Relaxed structures: Fm-3m KF(100) on Immm CsO(010)

9 cells of KF(100) on 4 of CsO(010), with [01-3] along [100]; the film is strained by +4.4% and −2.0% in the plane and −0.1% along its normal. The learned potential PET-MAD placed the film on the substrate, for up to three pairs of terminations. DFT then relaxed up to 6 Å on each side of the interface, with the rest of the substrate held and the rest of the film rigid, and the same atoms of each slab alone.

The interface (48 Cs, 63 F, 63 K and 48 O atoms), relaxed in r2SCAN+rVV10:
222
Lattice="-8.5614 0 0 -4.2807 -14.9694 0 0 0 50.4" pbc="T T F"
O -8.564 -14.963 7.404
O -4.283 -14.963 7.404
O -8.564 -7.478 7.404
O -4.283 -7.478 7.404
Cs -10.707 -13.175 7.95
Cs -6.426 -13.175 7.95
Cs -10.702 -9.271 7.941
Cs -6.421 -9.271 7.941
Cs -6.426 -5.69 7.95
Cs -2.146 -5.69 7.95
Cs -6.421 -1.786 7.941
Cs -2.14 -1.786 7.941
O -8.562 -7.489 8.907
O -4.282 -7.489 8.907
O -4.282 -0.004 8.907
O -0.001 -0.004 8.907
O -10.703 -11.228 10.437
O -6.422 -11.228 10.437
O -6.422 -3.743 10.437
O -2.142 -3.743 10.437
Cs -8.56 -13.07 11.218
Cs -4.279 -13.07 11.218
Cs -8.566 -9.379 11.217
Cs -4.285 -9.379 11.217
Cs -8.56 -5.585 11.218
Cs -4.279 -5.585 11.218
Cs -8.566 -1.895 11.217
Cs -4.285 -1.895 11.217
O -10.702 -11.227 11.948
O -6.421 -11.227 11.948
O -6.421 -3.742 11.948
O -2.14 -3.742 11.948
O -8.561 -7.485 13.633
O -4.281 -7.485 13.633
O -4.281 0 13.633
O 0 0 13.633
Cs -10.702 -13.107 14.386
Cs -6.421 -13.107 14.386
Cs -10.702 -9.347 14.386
Cs -6.421 -9.347 14.386
Cs -6.421 -5.622 14.386
Cs -2.14 -5.622 14.386
Cs -6.421 -1.863 14.386
Cs -2.14 -1.863 14.386
O -8.561 -7.485 15.14
O -4.281 -7.485 15.14
O -4.281 0 15.14
O 0 0 15.14
O -10.702 -11.227 16.825
O -6.421 -11.227 16.825
O -6.421 -3.742 16.825
O -2.14 -3.742 16.825
Cs -8.561 -13.09 17.578
Cs -4.281 -13.09 17.578
Cs -8.561 -9.364 17.578
Cs -4.281 -9.364 17.578
Cs -8.561 -5.605 17.578
Cs -4.281 -5.605 17.578
Cs -8.561 -1.88 17.578
Cs -4.281 -1.88 17.578
O -10.702 -11.227 18.332
O -6.421 -11.227 18.332
O -6.421 -3.742 18.332
O -2.14 -3.742 18.332
O -8.555 -7.498 20.061
O -4.272 -7.501 20.06
O -8.557 -0.02 20.071
O -4.266 -0.021 20.07
Cs -10.669 -9.351 20.744
Cs -6.434 -5.656 20.75
Cs -10.699 -13.143 20.76
Cs -6.414 -13.141 20.782
Cs -6.423 -9.354 20.766
Cs -2.123 -5.652 20.784
Cs -6.397 -1.867 20.754
Cs -2.13 -1.87 20.786
O -8.552 -7.504 21.559
O -4.272 -7.507 21.556
O -8.547 -0.027 21.569
O -4.272 -0.015 21.569
O -6.402 -11.268 23.142
O -10.659 -11.23 23.079
O -6.414 -3.787 23.077
O -2.116 -3.761 23.177
Cs -4.194 -9.42 23.93
Cs -8.605 -13.098 24.022
Cs -4.337 -5.608 23.954
Cs -8.463 -1.902 23.991
Cs -4.287 -12.996 24.054
Cs -8.475 -9.431 24.073
Cs -8.6 -5.554 24.105
Cs -4.229 -2.015 24.065
O -6.403 -11.254 24.632
O -10.658 -11.207 24.562
O -6.413 -3.786 24.559
O -2.114 -3.751 24.67
F -6.32 -14.898 26.979
K -6.947 -12.276 27.05
K -10.411 -10.784 27.045
F -2.538 -8.173 27.005
F -5.819 -6.642 27.017
F -9.609 -13.291 27.145
K -6.537 -4.043 27.054
K -1.435 -2.542 27.063
F -7.315 -1.515 27.11
F -7.819 -9.831 27.237
K -5.205 -9.156 27.22
K -3.137 -5.63 27.178
K -12.24 -14.05 27.312
F -4.387 -11.605 27.288
K -8.455 -7.407 27.297
F -9.102 -4.978 27.254
F -4.005 -3.192 27.285
K -4.675 -0.747 27.309
K -6.317 -14.889 29.744
K -2.521 -8.247 29.749
F -12.258 -14.077 29.838
K -9.618 -13.189 29.793
F -7.015 -12.402 29.772
K -4.407 -11.561 29.848
F -10.375 -10.723 29.791
K -7.773 -9.925 29.824
F -5.137 -9.058 29.798
F -8.456 -7.407 29.832
K -5.826 -6.556 29.753
F -3.216 -5.749 29.784
K -9.146 -4.889 29.832
F -6.549 -4.085 29.797
K -3.953 -3.251 29.846
F -1.344 -2.409 29.767
K -7.297 -1.619 29.781
F -4.66 -0.735 29.837
F -6.316 -14.891 32.438
K -12.261 -14.059 32.438
F -9.645 -13.227 32.438
K -7.029 -12.396 32.438
F -4.413 -11.564 32.438
K -10.359 -10.733 32.438
F -7.743 -9.901 32.438
K -5.127 -9.069 32.438
F -2.511 -8.238 32.438
K -8.456 -7.406 32.438
F -5.84 -6.574 32.438
K -3.224 -5.743 32.438
F -9.17 -4.911 32.438
K -6.554 -4.08 32.438
F -3.938 -3.248 32.438
K -1.322 -2.416 32.438
F -7.267 -1.585 32.438
K -4.651 -0.753 32.438
K -6.316 -14.891 35.072
F -12.261 -14.059 35.072
K -9.645 -13.227 35.072
F -7.029 -12.396 35.072
K -4.413 -11.564 35.072
F -10.359 -10.733 35.072
K -7.743 -9.901 35.072
F -5.127 -9.069 35.072
K -2.511 -8.238 35.072
F -8.456 -7.406 35.072
K -5.84 -6.574 35.072
F -3.224 -5.743 35.072
K -9.17 -4.911 35.072
F -6.554 -4.08 35.072
K -3.938 -3.248 35.072
F -1.322 -2.416 35.072
K -7.267 -1.585 35.072
F -4.651 -0.753 35.072
F -6.316 -14.891 37.707
K -12.261 -14.059 37.707
F -9.645 -13.227 37.707
K -7.029 -12.396 37.707
F -4.413 -11.564 37.707
K -10.359 -10.733 37.707
F -7.743 -9.901 37.707
K -5.127 -9.069 37.707
F -2.511 -8.238 37.707
K -8.456 -7.406 37.707
F -5.84 -6.574 37.707
K -3.224 -5.743 37.707
F -9.17 -4.911 37.707
K -6.554 -4.08 37.707
F -3.938 -3.248 37.707
K -1.322 -2.416 37.707
F -7.267 -1.585 37.707
K -4.651 -0.753 37.707
K -6.306 -14.883 40.344
K -9.635 -13.22 40.344
K -4.403 -11.557 40.344
K -7.732 -9.893 40.344
K -2.501 -8.23 40.344
K -5.83 -6.567 40.344
K -9.159 -4.904 40.344
K -3.927 -3.24 40.344
K -7.257 -1.577 40.344
F -12.267 -14.057 40.355
F -7.035 -12.393 40.355
F -10.364 -10.73 40.355
F -5.132 -9.067 40.355
F -8.462 -7.404 40.355
F -3.23 -5.74 40.355
F -6.559 -4.077 40.355
F -1.327 -2.414 40.355
F -4.657 -0.75 40.355
F -6.319 -14.893 42.958
K -12.262 -14.06 42.98
F -9.648 -13.229 42.958
K -7.03 -12.396 42.98
F -4.416 -11.566 42.958
K -10.359 -10.733 42.98
F -7.745 -9.903 42.958
K -5.127 -9.07 42.98
F -2.514 -8.239 42.958
K -8.457 -7.407 42.98
F -5.843 -6.576 42.958
K -3.225 -5.744 42.98
F -9.172 -4.913 42.958
K -6.554 -4.08 42.98
F -3.94 -3.25 42.958
K -1.322 -2.417 42.98
F -7.27 -1.586 42.958
K -4.652 -0.754 42.98

The strained slab of Fm-3m KF(100) alone (63 F and 63 K atoms), relaxed in r2SCAN+rVV10:
126
Lattice="-8.5614 0 0 -4.2807 -14.9694 0 0 0 30.24" pbc="T T F"
F -6.309 -14.893 7.231
K -12.254 -14.062 7.212
F -9.639 -13.23 7.231
K -7.022 -12.398 7.212
F -4.407 -11.567 7.231
K -10.351 -10.735 7.212
F -7.736 -9.904 7.231
K -5.119 -9.072 7.212
F -2.504 -8.24 7.231
K -8.449 -7.409 7.212
F -5.833 -6.577 7.231
K -3.217 -5.745 7.212
F -9.163 -4.914 7.231
K -6.546 -4.082 7.212
F -3.931 -3.251 7.231
K -1.314 -2.419 7.212
F -7.26 -1.587 7.231
K -4.644 -0.755 7.212
F -12.255 -14.061 9.844
F -7.023 -12.398 9.844
F -10.352 -10.735 9.844
F -5.12 -9.071 9.844
F -8.45 -7.408 9.844
F -3.217 -5.745 9.844
F -6.547 -4.082 9.844
F -1.315 -2.418 9.844
F -4.644 -0.755 9.844
K -6.308 -14.893 9.852
K -9.637 -13.23 9.852
K -4.405 -11.566 9.852
K -7.735 -9.903 9.852
K -2.503 -8.24 9.852
K -5.832 -6.577 9.852
K -9.162 -4.913 9.852
K -3.93 -3.25 9.852
K -7.259 -1.587 9.852
F -6.308 -14.893 12.486
K -12.253 -14.062 12.486
F -9.637 -13.23 12.486
K -7.021 -12.398 12.486
F -4.405 -11.567 12.486
K -10.351 -10.735 12.486
F -7.735 -9.903 12.486
K -5.119 -9.072 12.486
F -2.503 -8.24 12.486
K -8.448 -7.409 12.486
F -5.832 -6.577 12.486
K -3.216 -5.745 12.486
F -9.162 -4.914 12.486
K -6.546 -4.082 12.486
F -3.93 -3.25 12.486
K -1.314 -2.419 12.486
F -7.259 -1.587 12.486
K -4.643 -0.755 12.486
K -6.308 -14.893 15.12
F -12.253 -14.062 15.12
K -9.637 -13.23 15.12
F -7.021 -12.398 15.12
K -4.405 -11.567 15.12
F -10.351 -10.735 15.12
K -7.735 -9.903 15.12
F -5.119 -9.072 15.12
K -2.503 -8.24 15.12
F -8.448 -7.409 15.12
K -5.832 -6.577 15.12
F -3.216 -5.745 15.12
K -9.162 -4.914 15.12
F -6.546 -4.082 15.12
K -3.93 -3.25 15.12
F -1.314 -2.419 15.12
K -7.259 -1.587 15.12
F -4.643 -0.755 15.12
F -6.308 -14.893 17.755
K -12.253 -14.062 17.755
F -9.637 -13.23 17.755
K -7.021 -12.398 17.755
F -4.405 -11.567 17.755
K -10.351 -10.735 17.755
F -7.735 -9.903 17.755
K -5.119 -9.072 17.755
F -2.503 -8.24 17.755
K -8.448 -7.409 17.755
F -5.832 -6.577 17.755
K -3.216 -5.745 17.755
F -9.162 -4.914 17.755
K -6.546 -4.082 17.755
F -3.93 -3.25 17.755
K -1.314 -2.419 17.755
F -7.259 -1.587 17.755
K -4.643 -0.755 17.755
K -6.298 -14.886 20.392
F -12.259 -14.059 20.402
K -9.627 -13.222 20.392
F -7.027 -12.396 20.402
K -4.395 -11.559 20.392
F -10.356 -10.732 20.402
K -7.724 -9.896 20.392
F -5.124 -9.069 20.402
K -2.492 -8.232 20.392
F -8.454 -7.406 20.402
K -5.822 -6.569 20.392
F -3.222 -5.743 20.402
K -9.151 -4.906 20.392
F -6.551 -4.079 20.402
K -3.919 -3.243 20.392
F -1.319 -2.416 20.402
K -7.249 -1.579 20.392
F -4.649 -0.753 20.402
F -6.311 -14.895 23.006
K -12.254 -14.062 23.028
F -9.64 -13.232 23.006
K -7.022 -12.399 23.028
F -4.408 -11.568 23.006
K -10.351 -10.736 23.028
F -7.737 -9.905 23.006
K -5.119 -9.072 23.028
F -2.505 -8.242 23.006
K -8.449 -7.409 23.028
F -5.835 -6.579 23.006
K -3.217 -5.746 23.028
F -9.164 -4.915 23.006
K -6.546 -4.083 23.028
F -3.932 -3.252 23.006
K -1.314 -2.419 23.028
F -7.262 -1.589 23.006
K -4.644 -0.756 23.028
